Relaxed crystal structures

CeRuGa (C2/m), relaxed in r2SCAN:
{"group": "C2/m", "cell": {"a": 11.358, "b": 4.596, "c": 4.869, "beta": 107.74}, "sites": [["Ce", "4i", 0.1262, 0, 0.8371], ["Ru", "4i", 0.188, 0, 0.3289], ["Ga", "4i", 0.4185, 0, 0.6691]]}

CeOsGa (C2/m), relaxed in r2SCAN:
{"group": "C2/m", "cell": {"a": 11.071, "b": 4.585, "c": 4.974, "beta": 104.88}, "sites": [["Ce", "4i", 0.1266, 0, 0.8232], ["Os", "4i", 0.1884, 0, 0.3626], ["Ga", "4i", 0.4217, 0, 0.6904]]}

CeIrBe (C2/m), relaxed in r2SCAN:
{"group": "C2/m", "cell": {"a": 10.253, "b": 4.301, "c": 5.226, "beta": 102.1}, "sites": [["Ce", "4i", 0.1232, 0, 0.8099], ["Ir", "4i", 0.1814, 0, 0.3279], ["Be", "4i", 0.3987, 0, 0.6189]]}

CeOsGa (P4/nmm), no spin, relaxed in r2SCAN:
{"group": "P4/nmm", "origin": 2, "cell": {"a": 4.78, "c": 5.339}, "sites": [["Ce", "2c", 0.25, 0.25, 0.3537], ["Os", "2c", 0.25, 0.25, 0.7916], ["Ga", "2a", 0.75, 0.25, 0]]}

CeRuTl (P4/nmm), relaxed in r2SCAN:
{"group": "P4/nmm", "origin": 2, "cell": {"a": 4.804, "c": 6.1}, "sites": [["Ce", "2c", 0.25, 0.25, 0.3785], ["Ru", "2c", 0.25, 0.25, 0.7282], ["Tl", "2a", 0.75, 0.25, 0]]}

CeRuPb (P4/nmm), relaxed in r2SCAN:
{"group": "P4/nmm", "origin": 2, "cell": {"a": 5.171, "c": 5.46}, "sites": [["Ce", "2c", 0.25, 0.25, 0.3653], ["Ru", "2c", 0.25, 0.25, 0.7611], ["Pb", "2a", 0.75, 0.25, 0]]}

CeRhBi (Pnma), relaxed in r2SCAN:
{"group": "Pnma", "cell": {"a": 7.514, "b": 4.933, "c": 7.746}, "sites": [["Ce", "4c", 0.0192, 0.25, 0.6959], ["Rh", "4c", 0.2774, 0.25, 0.4438], ["Bi", "4c", 0.1778, 0.25, 0.0987]]}
